Relaxed structures from a DFT study of Nb on Mo's site in free-standing monolayer MoSi2N4

They can include metastable forms and reference structures, such as a clean host or a free molecule. Learned potentials proposed many of the starting structures, and made any amorphous part.

A slab (Mo35N144NbSi72, charge -1), relaxed in HSE06:
252
Lattice="17.2989 0 0 -8.6494 14.9813 0 0 0 23" pbc="T T F"
N 1.443 0.833 8.032
N 4.326 0.832 8.033
N 7.208 0.832 8.033
N 10.09 0.832 8.033
N 12.973 0.832 8.033
N 15.856 0.833 8.032
N 0 3.336 8.019
N 2.883 3.331 8.033
N 5.766 3.329 8.034
N 8.649 3.329 8.034
N 11.533 3.329 8.035
N 14.416 3.33 8.034
N -1.442 5.83 8.03
N 1.442 5.83 8.03
N 4.324 5.827 8.033
N 7.208 5.826 8.034
N 10.091 5.826 8.034
N 12.974 5.827 8.033
N -2.883 8.323 8.032
N 0 8.324 8.032
N 2.882 8.323 8.032
N 5.766 8.323 8.033
N 8.649 8.323 8.034
N 11.533 8.323 8.033
N -4.322 10.818 8.03
N -1.44 10.819 8.031
N 1.44 10.819 8.032
N 4.322 10.818 8.03
N 7.207 10.819 8.033
N 10.092 10.819 8.033
N -5.76 13.313 8.018
N -2.88 13.315 8.03
N 0 13.316 8.032
N 2.88 13.315 8.03
N 5.76 13.313 8.019
N 8.649 13.315 8.031
Si 0 1.668 8.543
Si 2.881 1.663 8.539
Si 5.765 1.663 8.538
Si 8.649 1.664 8.537
Si 11.534 1.663 8.538
Si 14.418 1.663 8.54
Si -1.439 4.162 8.534
Si 1.439 4.162 8.534
Si 4.323 4.161 8.538
Si 7.207 4.161 8.537
Si 10.092 4.161 8.537
Si 12.976 4.161 8.538
Si -2.882 6.659 8.536
Si 0 6.659 8.535
Si 2.882 6.659 8.536
Si 5.765 6.659 8.537
Si 8.649 6.659 8.537
Si 11.533 6.659 8.537
Si -4.324 9.156 8.536
Si -1.441 9.155 8.535
Si 1.441 9.155 8.535
Si 4.324 9.156 8.536
Si 7.207 9.157 8.538
Si 10.091 9.157 8.538
Si -5.764 11.654 8.533
Si -2.883 11.652 8.535
Si 0 11.652 8.535
Si 2.882 11.652 8.535
Si 5.764 11.654 8.534
Si 8.649 11.655 8.539
Si -7.205 14.147 8.542
Si -4.326 14.146 8.533
Si -1.442 14.148 8.536
Si 1.442 14.148 8.536
Si 4.325 14.146 8.534
Si 7.205 14.147 8.542
N 0 1.694 10.258
N 2.891 1.669 10.27
N 5.77 1.664 10.269
N 8.649 1.664 10.269
N 11.529 1.664 10.269
N 14.407 1.669 10.27
N -1.444 4.172 10.266
N 1.443 4.172 10.266
N 4.326 4.165 10.269
N 7.208 4.162 10.269
N 10.09 4.162 10.269
N 12.973 4.165 10.269
N -2.883 6.662 10.268
N 0 6.663 10.267
N 2.883 6.662 10.268
N 5.766 6.659 10.269
N 8.649 6.658 10.269
N 11.533 6.658 10.269
N -4.322 9.154 10.268
N -1.441 9.156 10.268
N 1.44 9.156 10.268
N 4.322 9.154 10.268
N 7.206 9.153 10.269
N 10.093 9.153 10.269
N -5.758 11.645 10.265
N -2.88 11.65 10.267
N 5.758 11.645 10.265
N 8.649 11.643 10.269
N 0 11.651 10.268
N 2.879 11.65 10.267
N -7.183 14.134 10.257
N -4.315 14.145 10.265
N -1.439 14.147 10.268
N 1.439 14.147 10.268
N 4.315 14.146 10.266
N 7.182 14.135 10.258
Nb 0 0 11.5
Mo 2.899 0.001 11.5
Mo 8.649 -0.001 11.5
Mo 14.4 0.001 11.501
Mo 1.45 2.51 11.5
Mo 4.328 2.499 11.5
Mo 7.209 2.497 11.5
Mo 10.09 2.497 11.5
Mo 12.971 2.499 11.5
Mo 15.848 2.51 11.5
Mo -2.883 4.999 11.5
Mo 0 4.999 11.5
Mo 2.883 4.999 11.5
Mo 5.767 4.995 11.5
Mo 8.649 4.994 11.5
Mo 11.532 4.995 11.5
Mo -4.324 7.491 11.5
Mo -1.441 7.493 11.5
Mo 1.441 7.493 11.5
Mo 4.324 7.491 11.5
Mo 7.207 7.49 11.5
Mo 10.092 7.49 11.5
Mo -5.762 9.985 11.5
Mo -2.881 9.987 11.5
Mo 0 9.988 11.5
Mo 2.881 9.987 11.5
Mo 5.762 9.985 11.5
Mo 8.649 9.983 11.5
Mo -7.201 12.47 11.5
Mo -4.32 12.482 11.5
Mo -1.44 12.483 11.5
Mo 1.44 12.483 11.5
Mo 4.32 12.482 11.5
Mo 7.201 12.47 11.5
Mo -2.879 14.979 11.5
Mo 2.879 14.979 11.5
N -0.001 1.694 12.742
N 2.891 1.669 12.731
N 5.77 1.664 12.731
N 8.649 1.664 12.732
N 11.529 1.664 12.731
N 14.407 1.669 12.731
N -1.443 4.172 12.735
N 1.443 4.172 12.735
N 4.326 4.165 12.731
N 7.208 4.162 12.731
N 10.09 4.162 12.731
N 12.973 4.165 12.731
N -2.883 6.662 12.732
N 0 6.662 12.733
N 2.883 6.662 12.732
N 5.766 6.658 12.731
N 8.649 6.658 12.731
N 11.533 6.658 12.731
N -4.322 9.154 12.732
N -1.441 9.156 12.732
N 1.441 9.156 12.733
N 4.322 9.154 12.732
N 7.206 9.153 12.731
N 10.093 9.152 12.731
N -5.758 11.645 12.735
N -2.88 11.65 12.733
N 5.758 11.646 12.735
N 8.65 11.643 12.73
N 0 11.651 12.732
N 2.879 11.65 12.733
N -7.182 14.134 12.742
N -4.315 14.145 12.735
N -1.439 14.147 12.732
N 1.439 14.147 12.732
N 4.315 14.145 12.735
N 7.182 14.135 12.742
Si 0 1.668 14.458
Si 2.881 1.663 14.461
Si 5.765 1.663 14.462
Si 8.649 1.664 14.464
Si 11.534 1.663 14.463
Si 14.418 1.663 14.461
Si -1.439 4.162 14.467
Si 1.439 4.162 14.467
Si 4.323 4.161 14.463
Si 7.207 4.161 14.463
Si 10.092 4.161 14.463
Si 12.976 4.161 14.463
Si -2.882 6.659 14.465
Si 0 6.659 14.465
Si 2.882 6.659 14.465
Si 5.765 6.659 14.463
Si 8.649 6.659 14.463
Si 11.533 6.659 14.463
Si -4.324 9.156 14.464
Si -1.441 9.155 14.465
Si 1.441 9.155 14.465
Si 4.324 9.156 14.465
Si 7.207 9.157 14.462
Si 10.092 9.157 14.462
Si -5.764 11.654 14.466
Si -2.883 11.652 14.465
Si 0 11.652 14.465
Si 2.882 11.652 14.465
Si 5.764 11.654 14.466
Si 8.649 11.655 14.46
Si -7.205 14.147 14.458
Si -4.325 14.146 14.466
Si -1.442 14.148 14.465
Si 1.442 14.148 14.465
Si 4.325 14.146 14.467
Si 7.204 14.148 14.458
N 1.443 0.833 14.968
N 4.326 0.832 14.967
N 7.208 0.832 14.967
N 10.091 0.832 14.967
N 12.973 0.832 14.968
N 15.855 0.834 14.969
N 0 3.336 14.982
N 2.883 3.33 14.967
N 5.766 3.329 14.966
N 8.649 3.329 14.966
N 11.533 3.329 14.966
N 14.415 3.33 14.967
N -1.442 5.829 14.97
N 1.442 5.83 14.97
N 4.324 5.827 14.967
N 7.208 5.826 14.966
N 10.091 5.826 14.966
N 12.974 5.827 14.967
N -2.883 8.323 14.968
N 0 8.324 14.969
N 2.882 8.323 14.968
N 5.766 8.323 14.967
N 8.649 8.323 14.966
N 11.533 8.323 14.967
N -4.322 10.818 14.97
N -1.441 10.819 14.969
N 1.44 10.819 14.969
N 4.322 10.818 14.97
N 7.207 10.819 14.967
N 10.092 10.819 14.967
N -5.76 13.313 14.981
N -2.88 13.315 14.97
N 0 13.316 14.968
N 2.88 13.315 14.97
N 5.76 13.313 14.982
N 8.649 13.315 14.968

A slab (Mo35N144NbSi72, charge -2, net moment 1 μB), relaxed in r2SCAN+rVV10:
252
Lattice="17.3378 0 0 -8.6689 15.015 0 0 0 23" pbc="T T F"
N 1.446 0.835 8.016
N 4.335 0.834 8.018
N 7.224 0.834 8.019
N 10.113 0.834 8.019
N 13.002 0.834 8.018
N 15.891 0.835 8.016
N 0 3.343 8.004
N 2.889 3.338 8.018
N 5.779 3.337 8.02
N 8.669 3.337 8.02
N 11.559 3.337 8.02
N 14.448 3.338 8.018
N -1.445 5.842 8.016
N 1.445 5.842 8.016
N 4.334 5.839 8.019
N 7.224 5.839 8.02
N 10.114 5.839 8.02
N 13.003 5.839 8.019
N -2.889 8.342 8.018
N 0 8.343 8.018
N 2.889 8.342 8.018
N 5.779 8.342 8.019
N 8.669 8.342 8.02
N 11.559 8.342 8.019
N -4.332 10.842 8.015
N -1.444 10.844 8.017
N 1.444 10.844 8.018
N 4.332 10.842 8.016
N 7.223 10.844 8.018
N 10.115 10.844 8.017
N -5.774 13.343 8.003
N -2.887 13.345 8.015
N 0 13.346 8.018
N 2.886 13.345 8.016
N 5.773 13.343 8.004
N 8.669 13.345 8.016
Si 0 1.672 8.534
Si 2.887 1.667 8.53
Si 5.777 1.667 8.53
Si 8.669 1.668 8.529
Si 11.56 1.667 8.53
Si 14.45 1.667 8.53
Si -1.442 4.171 8.525
Si 1.442 4.171 8.525
Si 4.332 4.17 8.53
Si 7.223 4.17 8.529
Si 10.114 4.17 8.53
Si 13.005 4.17 8.53
Si -2.889 6.674 8.528
Si 0 6.674 8.528
Si 2.889 6.674 8.528
Si 5.778 6.674 8.529
Si 8.669 6.674 8.529
Si 11.559 6.674 8.529
Si -4.334 9.176 8.528
Si -1.445 9.176 8.528
Si 1.444 9.176 8.528
Si 4.334 9.176 8.528
Si 7.223 9.178 8.53
Si 10.114 9.178 8.53
Si -5.778 11.68 8.524
Si -2.889 11.678 8.527
Si 0 11.678 8.528
Si 2.889 11.678 8.527
Si 5.777 11.681 8.525
Si 8.669 11.681 8.53
Si -7.221 14.179 8.533
Si -4.336 14.178 8.524
Si -1.445 14.18 8.528
Si 1.445 14.18 8.528
Si 4.335 14.178 8.525
Si 7.221 14.179 8.533
N 0 1.696 10.246
N -7.201 14.167 10.246
N 7.2 14.167 10.246
N 2.897 1.673 10.257
N 5.78 1.668 10.257
N 8.669 1.667 10.257
N 11.557 1.668 10.258
N 14.44 1.673 10.257
N -1.445 4.181 10.253
N 1.445 4.181 10.253
N 4.335 4.172 10.258
N 7.226 4.172 10.257
N 10.112 4.172 10.257
N 13.002 4.172 10.258
N -2.891 6.677 10.256
N 0 6.675 10.256
N 2.891 6.677 10.256
N 5.777 6.674 10.257
N 8.669 6.671 10.257
N 11.56 6.674 10.257
N -4.332 9.173 10.256
N -1.443 9.177 10.256
N 1.442 9.177 10.257
N 4.332 9.173 10.256
N 7.223 9.175 10.257
N 10.114 9.175 10.257
N -5.771 11.673 10.253
N -2.888 11.677 10.256
N 0 11.676 10.256
N 2.888 11.677 10.256
N 5.77 11.673 10.253
N 8.669 11.669 10.257
N -4.326 14.176 10.253
N -1.441 14.18 10.256
N 1.441 14.18 10.256
N 4.326 14.176 10.253
Nb 0 0 11.5
Mo 2.904 0.001 11.5
Mo 8.669 -0.001 11.5
Mo 14.434 0.001 11.5
Mo -1.453 2.514 11.5
Mo 1.453 2.514 11.5
Mo 4.336 2.503 11.5
Mo 7.224 2.502 11.5
Mo 10.113 2.502 11.501
Mo 13.001 2.504 11.5
Mo -2.889 5.009 11.501
Mo 0 5.009 11.501
Mo 2.888 5.009 11.501
Mo 5.779 5.005 11.5
Mo 8.669 5.005 11.5
Mo 11.558 5.005 11.5
Mo -4.334 7.508 11.5
Mo -1.445 7.509 11.501
Mo 1.445 7.509 11.501
Mo 4.334 7.508 11.501
Mo 7.224 7.507 11.5
Mo 10.114 7.507 11.5
Mo -5.775 10.009 11.5
Mo -2.888 10.009 11.5
Mo 0 10.01 11.501
Mo 2.888 10.009 11.501
Mo 5.775 10.009 11.5
Mo 8.669 10.008 11.5
Mo -7.218 12.5 11.5
Mo -4.331 12.511 11.5
Mo -1.444 12.512 11.5
Mo 1.443 12.512 11.501
Mo 4.331 12.511 11.5
Mo 7.218 12.5 11.5
Mo -2.887 15.012 11.5
Mo 2.886 15.012 11.501
N 2.897 1.673 12.744
N 5.78 1.668 12.743
N 8.669 1.667 12.744
N 11.557 1.669 12.743
N 14.44 1.673 12.744
N -1.445 4.181 12.748
N 1.445 4.181 12.748
N 4.335 4.172 12.743
N 7.226 4.172 12.743
N 10.112 4.172 12.743
N 13.002 4.172 12.743
N -2.891 6.677 12.745
N 0 6.675 12.745
N 2.891 6.677 12.745
N 5.778 6.674 12.744
N 8.669 6.671 12.743
N 11.56 6.674 12.743
N -4.332 9.173 12.744
N -1.443 9.177 12.745
N 1.442 9.177 12.745
N 4.332 9.173 12.745
N 7.223 9.175 12.743
N 10.114 9.175 12.743
N -5.771 11.673 12.747
N -2.888 11.677 12.745
N 0 11.676 12.745
N 2.888 11.677 12.745
N 5.77 11.673 12.748
N 8.669 11.669 12.744
N -4.326 14.176 12.747
N -1.441 14.18 12.744
N 1.441 14.18 12.745
N 4.326 14.176 12.748
N 0 1.695 12.754
N -7.201 14.167 12.754
N 7.2 14.167 12.754
Si 0 1.672 14.467
Si 2.887 1.667 14.47
Si 5.777 1.667 14.471
Si 8.669 1.668 14.472
Si 11.56 1.667 14.471
Si 14.45 1.667 14.471
Si -1.442 4.171 14.476
Si 1.442 4.171 14.476
Si 4.332 4.17 14.471
Si 7.223 4.17 14.471
Si 10.114 4.17 14.471
Si 13.005 4.17 14.471
Si -2.889 6.674 14.473
Si 0 6.674 14.474
Si 2.889 6.674 14.473
Si 5.778 6.674 14.472
Si 8.669 6.674 14.471
Si 11.559 6.674 14.471
Si -4.334 9.176 14.473
Si -1.445 9.176 14.473
Si 1.444 9.176 14.473
Si 4.334 9.176 14.473
Si 7.223 9.178 14.471
Si 10.114 9.178 14.471
Si -5.778 11.68 14.475
Si -2.889 11.678 14.473
Si 0 11.678 14.473
Si 2.889 11.678 14.474
Si 5.777 11.68 14.476
Si 8.669 11.681 14.47
Si -7.221 14.179 14.467
Si -4.336 14.178 14.475
Si -1.445 14.18 14.473
Si 1.445 14.18 14.473
Si 4.335 14.178 14.476
Si 7.221 14.179 14.467
N 1.446 0.835 14.984
N 4.335 0.833 14.982
N 7.224 0.834 14.982
N 10.113 0.834 14.982
N 13.002 0.833 14.983
N 15.891 0.835 14.985
N 0 3.343 14.997
N 2.889 3.338 14.983
N 5.779 3.336 14.981
N 8.669 3.337 14.981
N 11.558 3.337 14.981
N 14.448 3.338 14.983
N -1.445 5.842 14.985
N 1.445 5.843 14.986
N 4.334 5.839 14.982
N 7.224 5.839 14.981
N 10.114 5.839 14.981
N 13.003 5.84 14.982
N -2.889 8.342 14.983
N 0 8.343 14.984
N 2.889 8.342 14.983
N 5.779 8.342 14.982
N 8.669 8.342 14.981
N 11.558 8.342 14.982
N -4.332 10.842 14.985
N -1.444 10.844 14.983
N 1.444 10.844 14.984
N 4.332 10.842 14.985
N 7.223 10.844 14.983
N 10.114 10.844 14.982
N -5.774 13.343 14.997
N -2.887 13.345 14.985
N 0 13.346 14.983
N 2.886 13.345 14.985
N 5.773 13.343 14.997
N 8.669 13.345 14.984

A slab (Mo35N144NbSi72, charge +1), relaxed in rev-vdW-DF2:
252
Lattice="17.4158 0 0 -8.7079 15.0825 0 0 0 23" pbc="T T F"
N 1.452 0.838 8.023
N 4.354 0.837 8.021
N 7.257 0.838 8.019
N 10.159 0.838 8.019
N 13.061 0.837 8.021
N 15.964 0.838 8.024
N 0 3.357 8.01
N 2.902 3.352 8.021
N 5.805 3.351 8.02
N 8.708 3.352 8.018
N 11.611 3.352 8.02
N 14.514 3.352 8.021
N -1.452 5.868 8.016
N 1.451 5.868 8.017
N 4.354 5.866 8.019
N 7.256 5.866 8.019
N 10.159 5.866 8.018
N 13.062 5.866 8.019
N -2.902 8.38 8.017
N 0 8.38 8.016
N 2.902 8.38 8.017
N 5.805 8.379 8.019
N 8.708 8.38 8.02
N 11.611 8.379 8.019
N -4.352 10.891 8.017
N -1.45 10.892 8.016
N 1.45 10.892 8.016
N 4.352 10.891 8.016
N 7.256 10.893 8.021
N 10.16 10.893 8.021
N -5.8 13.404 8.011
N -2.9 13.405 8.016
N 0 13.406 8.016
N 2.9 13.406 8.016
N 5.8 13.404 8.011
N 8.708 13.406 8.023
Si 0 1.679 8.518
Si 2.901 1.675 8.515
Si 5.805 1.675 8.512
Si 8.708 1.676 8.511
Si 11.611 1.675 8.512
Si 14.514 1.675 8.515
Si -1.45 4.191 8.509
Si 1.45 4.191 8.509
Si 4.353 4.19 8.512
Si 7.256 4.189 8.511
Si 10.159 4.19 8.511
Si 13.063 4.189 8.512
Si -2.903 6.704 8.509
Si 0 6.705 8.509
Si 2.902 6.704 8.51
Si 5.805 6.704 8.511
Si 8.708 6.704 8.511
Si 11.611 6.704 8.511
Si -4.353 9.217 8.51
Si -1.451 9.217 8.509
Si 1.451 9.217 8.509
Si 4.353 9.217 8.51
Si 7.256 9.218 8.512
Si 10.159 9.218 8.512
Si -5.803 11.731 8.509
Si -2.901 11.73 8.509
Si 0 11.731 8.509
Si 2.901 11.73 8.509
Si 5.803 11.731 8.509
Si 8.708 11.732 8.515
Si -7.253 14.243 8.518
Si -4.353 14.243 8.509
Si -1.451 14.244 8.51
Si 1.451 14.244 8.509
Si 4.353 14.243 8.509
Si 7.253 14.243 8.519
N 0.001 1.709 10.257
N 2.908 1.679 10.263
N 5.808 1.675 10.26
N 8.708 1.676 10.258
N 11.608 1.675 10.26
N 14.508 1.679 10.262
N -1.453 4.203 10.258
N 1.453 4.203 10.259
N 4.355 4.193 10.26
N 7.257 4.19 10.258
N 10.159 4.19 10.258
N 13.061 4.193 10.26
N -2.903 6.708 10.258
N 0 6.71 10.257
N 2.903 6.708 10.258
N 5.805 6.704 10.258
N 8.708 6.703 10.258
N 11.611 6.704 10.258
N -4.35 9.215 10.258
N -1.45 9.218 10.257
N 1.45 9.218 10.257
N 4.35 9.215 10.258
N 7.254 9.215 10.26
N 10.161 9.215 10.26
N -5.795 11.722 10.259
N -2.897 11.727 10.257
N 0 11.729 10.257
N 2.897 11.728 10.257
N 5.795 11.723 10.259
N 8.708 11.725 10.262
N -7.227 14.228 10.257
N -4.341 14.24 10.259
N -1.448 14.243 10.258
N 1.448 14.243 10.258
N 4.341 14.24 10.258
N 7.229 14.228 10.257
Nb 0 0 11.5
Mo -1.456 2.533 11.5
Mo 1.457 2.534 11.5
Mo 4.355 2.514 11.5
Mo 7.258 2.514 11.5
Mo 10.158 2.514 11.5
Mo 13.061 2.514 11.5
Mo -2.905 5.035 11.5
Mo 0 5.038 11.5
Mo 2.905 5.035 11.5
Mo 5.806 5.029 11.5
Mo 8.708 5.027 11.5
Mo 11.61 5.029 11.5
Mo -4.352 7.542 11.5
Mo -1.451 7.545 11.5
Mo 1.451 7.545 11.5
Mo 4.352 7.542 11.5
Mo 7.256 7.54 11.5
Mo 10.16 7.54 11.5
Mo -5.8 10.049 11.5
Mo 5.8 10.05 11.5
Mo -2.899 10.054 11.5
Mo 0 10.055 11.5
Mo 2.899 10.054 11.5
Mo 8.708 10.054 11.5
Mo -7.242 12.555 11.5
Mo -4.345 12.564 11.5
Mo -1.448 12.566 11.5
Mo 1.448 12.566 11.5
Mo 4.345 12.564 11.5
Mo 7.242 12.554 11.5
Mo -5.785 15.077 11.5
Mo -2.895 15.081 11.5
Mo 0 15.081 11.5
Mo 2.895 15.081 11.5
Mo 5.786 15.078 11.5
N 0.001 1.709 12.743
N 2.908 1.679 12.738
N 5.808 1.675 12.74
N 8.708 1.676 12.742
N 11.608 1.675 12.74
N 14.508 1.679 12.738
N -1.453 4.203 12.741
N 1.453 4.203 12.741
N 4.355 4.193 12.74
N 7.257 4.19 12.741
N 10.159 4.19 12.741
N 13.061 4.193 12.74
N -2.903 6.708 12.742
N 0 6.71 12.743
N 2.903 6.708 12.742
N 5.805 6.704 12.741
N 8.708 6.703 12.741
N 11.611 6.704 12.741
N -4.35 9.215 12.742
N -1.45 9.218 12.743
N 1.45 9.218 12.743
N 4.35 9.215 12.742
N 7.254 9.215 12.74
N 10.161 9.215 12.74
N -5.794 11.722 12.741
N -2.897 11.727 12.743
N 0 11.729 12.743
N 2.897 11.728 12.743
N 5.795 11.723 12.741
N 8.708 11.725 12.738
N -7.227 14.228 12.743
N -4.341 14.239 12.741
N -1.448 14.243 12.742
N 1.448 14.242 12.742
N 4.341 14.24 12.742
N 7.229 14.228 12.743
Si 0 1.68 14.482
Si 2.901 1.675 14.486
Si 5.805 1.675 14.488
Si 8.708 1.676 14.489
Si 11.611 1.675 14.488
Si 14.514 1.675 14.485
Si -1.45 4.191 14.491
Si 1.45 4.191 14.491
Si 4.353 4.19 14.488
Si 7.256 4.189 14.489
Si 10.159 4.189 14.489
Si 13.063 4.189 14.488
Si -2.903 6.704 14.49
Si 0 6.705 14.491
Si 2.902 6.704 14.49
Si 5.805 6.704 14.489
Si 8.708 6.704 14.489
Si 11.611 6.703 14.489
Si -4.353 9.217 14.49
Si -1.451 9.217 14.491
Si 1.451 9.217 14.491
Si 4.353 9.217 14.49
Si 7.256 9.218 14.488
Si 10.159 9.218 14.488
Si -5.803 11.731 14.491
Si -2.901 11.73 14.491
Si 0 11.731 14.491
Si 2.901 11.73 14.491
Si 5.803 11.731 14.491
Si 8.708 11.732 14.486
Si -7.253 14.243 14.482
Si -4.353 14.242 14.491
Si -1.451 14.244 14.49
Si 1.451 14.244 14.49
Si 4.353 14.243 14.491
Si 7.253 14.243 14.482
N 1.452 0.838 14.977
N 4.354 0.837 14.979
N 7.257 0.838 14.981
N 10.159 0.838 14.981
N 13.062 0.837 14.979
N 15.964 0.838 14.976
N 0 3.357 14.989
N 2.902 3.352 14.979
N 5.805 3.351 14.98
N 8.708 3.352 14.981
N 11.611 3.351 14.98
N 14.513 3.352 14.979
N -1.452 5.868 14.983
N 1.452 5.868 14.984
N 4.354 5.866 14.981
N 7.256 5.865 14.981
N 10.159 5.865 14.981
N 13.062 5.866 14.981
N -2.902 8.38 14.983
N 0 8.38 14.984
N 2.902 8.38 14.983
N 5.805 8.379 14.981
N 8.708 8.38 14.98
N 11.611 8.379 14.981
N -4.351 10.891 14.983
N -1.45 10.892 14.984
N 1.45 10.892 14.984
N 4.352 10.892 14.983
N 7.256 10.893 14.979
N 10.16 10.893 14.979
N -5.8 13.404 14.99
N -2.9 13.405 14.983
N 0 13.406 14.983
N 2.9 13.406 14.984
N 5.8 13.404 14.989
N 8.708 13.407 14.977
